Relaxed crystal structures

Mn3Ta2O8 (I41/a), relaxed in r2SCAN+U:
{"group": "I4_1/a", "origin": 1, "cell": {"a": 11.274, "c": 9.829}, "sites": [["Mn", "4a", 0, 0, 0], ["Mn", "4b", 0, 0, 0.5], ["Mn", "16f", 0.2057, 0.3845, 0.9684], ["Ta", "16f", 0.3048, 0.0762, 1.0045], ["O", "16f", 0.9626, 0.1468, 0.1056], ["O", "16f", 0.2109, 0.1776, 0.1205], ["O", "16f", 0.3028, 0.938, 0.1216], ["O", "16f", 0.4496, 0.1285, 0.0911]]}

Mn5Ge3O12 (I41/a), relaxed in r2SCAN+U:
{"group": "I4_1/a", "origin": 2, "cell": {"a": 12.073, "c": 12.168}, "sites": [["Mn", "16f", 0.1261, -0.0024, 0.2488], ["Mn", "8e", 0, 0.25, 0.8778], ["Mn", "8c", 0, 0, 0], ["Mn", "8d", 0, 0, 0.5], ["Ge", "16f", 0.3756, -0.0037, 0.2593], ["Ge", "4a", 0, 0.25, 0.125], ["Ge", "4b", 0, 0.25, 0.625], ["O", "16f", 0.9693, 0.9401, 0.1437], ["O", "16f", 0.1647, 0.0257, 0.0637], ["O", "16f", 0.0498, 0.8505, 0.9665], ["O", "16f", 0.0285, 0.9477, 0.6667], ["O", "16f", 0.8546, 0.0356, 0.5475], ["O", "16f", 0.9452, 0.8456, 0.4711]]}

Lu3Mn5O14 (R-3m), relaxed in r2SCAN+U:
{"group": "R-3m", "cell": {"a": 6.93, "c": 16.606}, "sites": [["Lu", "9d", 0.5, 0, 0.5], ["Mn", "3a", 0, 0, 0], ["Mn", "3b", 0, 0, 0.5], ["Mn", "9e", 0.5, 0, 0], ["O", "6c", 0, 0, 0.1137], ["O", "18h", 0.1358, 0.8642, 0.6925], ["O", "18h", 0.139, 0.861, 0.445]]}

Nd7Mn9O28 (Pm), relaxed in r2SCAN+U:
{"group": "Pm", "cell": {"a": 10.113, "b": 7.147, "c": 7.104, "beta": 88.99}, "sites": [["Mn", "1a", 0.957, 0, 0.464], ["Nd", "1b", 0.4945, 0.5, 0.0081], ["Nd", "1a", 0.0057, 0, 0.9821], ["Nd", "1b", 0.4968, 0.5, 0.5051], ["Nd", "2c", 0.2368, 0.2445, 0.2726], ["Nd", "2c", 0.7522, 0.2476, 0.7512], ["Mn", "1a", 0.4985, 0, 0.5068], ["Mn", "1b", -0.0017, 0.5, 0.0068], ["Mn", "1a", 0.4969, 0, 0.0081], ["Mn", "1b", 0.0037, 0.5, 0.5111], ["Mn", "2c", 0.2509, 0.2493, 0.7615], ["Mn", "2c", 0.7473, 0.2495, 0.2518], ["O", "1a", 0.0867, 0, 0.2811], ["O", "1b", 0.6272, 0.5, 0.7534], ["O", "1a", 0.8917, 0, 0.7064], ["O", "1b", 0.3612, 0.5, 0.2611], ["O", "1a", 0.1859, 0, 0.768], ["O", "1b", 0.6763, 0.5, 0.2566], ["O", "1a", 0.8158, 0, 0.2502], ["O", "1b", 0.3244, 0.5, 0.7612], ["O", "1a", 0.4204, 0, 0.26], ["O", "1b", 0.9248, 0.5, 0.7556], ["O", "1a", 0.5743, 0, 0.7561], ["O", "1b", 0.0713, 0.5, 0.2579], ["O", "2c", 0.1244, 0.3004, 0.9613], ["O", "2c", 0.6234, 0.199, 0.4537], ["O", "2c", 0.3747, 0.1989, 0.5604], ["O", "2c", 0.8735, 0.2982, 0.0502], ["O", "2c", 0.1252, 0.3066, 0.5671], ["O", "2c", 0.6232, 0.1991, 0.0559], ["O", "2c", 0.3737, 0.1984, 0.9603], ["O", "2c", 0.88, 0.2883, 0.4466]]}

Sm7Mn9O28 (Pm), relaxed in r2SCAN+U:
{"group": "Pm", "cell": {"a": 10.013, "b": 7.087, "c": 7.043, "beta": 89.13}, "sites": [["Mn", "1a", 0.96, 0, 0.467], ["Sm", "1b", 0.4887, 0.5, 0.002], ["Sm", "1a", -0.0019, 0, 0.9816], ["Sm", "1b", 0.4908, 0.5, 0.5004], ["Sm", "2c", 0.2324, 0.2463, 0.2654], ["Sm", "2c", 0.7456, 0.2483, 0.7452], ["Mn", "1a", 0.492, 0, 0.5014], ["Mn", "1b", 0.9918, 0.5, 0.001], ["Mn", "1a", 0.4908, 0, 0.0025], ["Mn", "1b", -0.0046, 0.5, 0.5041], ["Mn", "2c", 0.2437, 0.2491, 0.7552], ["Mn", "2c", 0.7414, 0.2497, 0.2474], ["O", "1a", 0.0863, 0, 0.2749], ["O", "1b", 0.6206, 0.5, 0.7486], ["O", "1a", 0.8839, 0, 0.7069], ["O", "1b", 0.3575, 0.5, 0.2553], ["O", "1a", 0.176, 0, 0.7625], ["O", "1b", 0.6675, 0.5, 0.25], ["O", "1a", 0.8133, 0, 0.2497], ["O", "1b", 0.319, 0.5, 0.7545], ["O", "1a", 0.4119, 0, 0.254], ["O", "1b", 0.9163, 0.5, 0.7504], ["O", "1a", 0.57, 0, 0.7505], ["O", "1b", 0.0667, 0.5, 0.252], ["O", "2c", 0.1176, 0.2985, 0.9573], ["O", "2c", 0.6168, 0.201, 0.4502], ["O", "2c", 0.368, 0.2005, 0.5529], ["O", "2c", 0.867, 0.2959, 0.0435], ["O", "2c", 0.1177, 0.3029, 0.5583], ["O", "2c", 0.6172, 0.2001, 0.0491], ["O", "2c", 0.3674, 0.2006, 0.9556], ["O", "2c", 0.8719, 0.2919, 0.4442]]}

Pm7Mn9O28 (Cm), relaxed in r2SCAN+U:
{"group": "Cm", "cell": {"a": 12.375, "b": 7.118, "c": 12.206, "beta": 109.74}, "sites": [["Mn", "2a", 0.209, 0, 0.254], ["Pm", "2a", 0.7329, 0, 0.753], ["Pm", "2a", 0.9903, 0, 1.0005], ["Pm", "2a", 0.4833, 0, 0.4885], ["Pm", "4b", 0.2434, 0.2464, 0.0142], ["Pm", "4b", 0.7406, 0.2511, 0.5002], ["Mn", "2a", 0.9907, 0, 0.5023], ["Mn", "2a", 0.4907, 0, 0.0032], ["Mn", "2a", 0.2394, 0, 0.7537], ["Mn", "2a", 0.7451, 0, 0.2529], ["Mn", "4b", 0.9891, 0.2501, 0.7523], ["Mn", "4b", 0.4925, 0.2493, 0.2524], ["O", "2a", 0.1817, 0, 0.0972], ["O", "2a", 0.6728, 0, 0.5598], ["O", "2a", 0.2881, 0, 0.4103], ["O", "2a", 0.8017, 0, 0.9463], ["O", "2a", 0.4656, 0, 0.2899], ["O", "2a", 0.9507, 0, 0.7888], ["O", "2a", 0.0296, 0, 0.218], ["O", "2a", 0.5246, 0, 0.7138], ["O", "2a", 0.8282, 0, 0.4157], ["O", "2a", 0.327, 0, 0.9179], ["O", "2a", 0.1532, 0, 0.5898], ["O", "2a", 0.6538, 0, 0.0905], ["O", "4b", 0.0287, 0.2987, 0.9162], ["O", "4b", 0.5297, 0.3012, 0.4153], ["O", "4b", 0.4537, 0.2005, 0.0896], ["O", "4b", 0.9515, 0.2023, 0.588], ["O", "4b", 0.3332, 0.3043, 0.2183], ["O", "4b", 0.8267, 0.3001, 0.7154], ["O", "4b", 0.6555, 0.2094, 0.2845], ["O", "4b", 0.1514, 0.1985, 0.7914]]}

Nd7Mn9O28 (Pm), relaxed in r2SCAN:
{"group": "Pm", "cell": {"a": 10.107, "b": 7.133, "c": 7.095, "beta": 88.45}, "sites": [["Mn", "1a", 0.957, 0, 0.464], ["Nd", "1b", 0.5276, 0.5, 0.0273], ["Nd", "1a", 0.0447, 0, 1.0002], ["Nd", "1b", 0.531, 0.5, 0.525], ["Nd", "2c", 0.268, 0.2423, 0.2969], ["Nd", "2c", 0.7885, 0.246, 0.772], ["Mn", "1a", 0.5327, 0, 0.5248], ["Mn", "1b", 1.0338, 0.5, 0.0285], ["Mn", "1a", 0.5304, 0, 0.0263], ["Mn", "1b", 0.0473, 0.5, 0.5379], ["Mn", "2c", 0.2881, 0.2489, 0.7844], ["Mn", "2c", 0.7791, 0.2505, 0.266], ["O", "1a", 0.1187, 0, 0.3033], ["O", "1b", 0.6637, 0.5, 0.771], ["O", "1a", 0.9323, 0, 0.7263], ["O", "1b", 0.3946, 0.5, 0.2826], ["O", "1a", 0.2265, 0, 0.7891], ["O", "1b", 0.7123, 0.5, 0.2776], ["O", "1a", 0.8437, 0, 0.2466], ["O", "1b", 0.3618, 0.5, 0.7848], ["O", "1a", 0.4558, 0, 0.2804], ["O", "1b", 0.9617, 0.5, 0.7738], ["O", "1a", 0.6085, 0, 0.7755], ["O", "1b", 0.103, 0.5, 0.2806], ["O", "2c", 0.1603, 0.3025, 0.9823], ["O", "2c", 0.6578, 0.1966, 0.4702], ["O", "2c", 0.41, 0.1987, 0.5819], ["O", "2c", 0.9074, 0.3013, 0.0683], ["O", "2c", 0.1632, 0.3151, 0.5935], ["O", "2c", 0.6556, 0.2014, 0.0749], ["O", "2c", 0.4082, 0.1967, 0.9807], ["O", "2c", 0.9126, 0.2719, 0.4615]]}
